Relaxed structures from a DFT study of gaseous Ru(NH2)3; name: triamidoruthenium

They can include metastable forms and fragments. An ion may have rearranged or come apart. Learned potentials proposed many of the starting structures.

The neutral form of Ru(NH2)3 (6 H, 3 N and 1 Ru atoms, doublet), relaxed in ωB97X-D3(BJ):
10
pbc="F F F"
Ru -0.001 0.006 0.003
N 1.323 0.78 -1.061
H 1.62 1.744 -0.991
H 1.831 0.284 -1.779
N 0.457 -0.806 1.62
H 0.483 -0.329 2.511
H 0.711 -1.779 1.711
N -1.781 0.03 -0.557
H -2.204 -0.696 -1.117
H -2.439 0.766 -0.34

The cation of Ru(NH2)3 (6 H, 3 N and 1 Ru atoms, charge +1, singlet), relaxed in ωB97X-D3(BJ):
10
pbc="F F F"
Ru -0.297 -0.531 0.102
N -0.478 -0.218 -1.677
H 0.234 -0.455 -2.363
H -1.192 0.392 -2.068
N -1.12 0.776 1.049
H -1.526 0.553 1.957
H -0.981 1.773 0.926
N 1.451 -0.768 0.517
H 1.7 -1.379 1.293
H 2.209 -0.144 0.262

The anion of Ru(NH2)3 (6 H, 3 N and 1 Ru atoms, charge -1, singlet), relaxed in ωB97X-D3(BJ):
10
pbc="F F F"
Ru 0 0 0
N 1.342 0.781 -1.068
H 1.634 1.746 -0.992
H 1.856 0.286 -1.785
N 0.453 -0.817 1.636
H 0.483 -0.332 2.523
H 0.699 -1.793 1.731
N -1.796 0.036 -0.569
H -2.226 -0.683 -1.135
H -2.447 0.776 -0.341
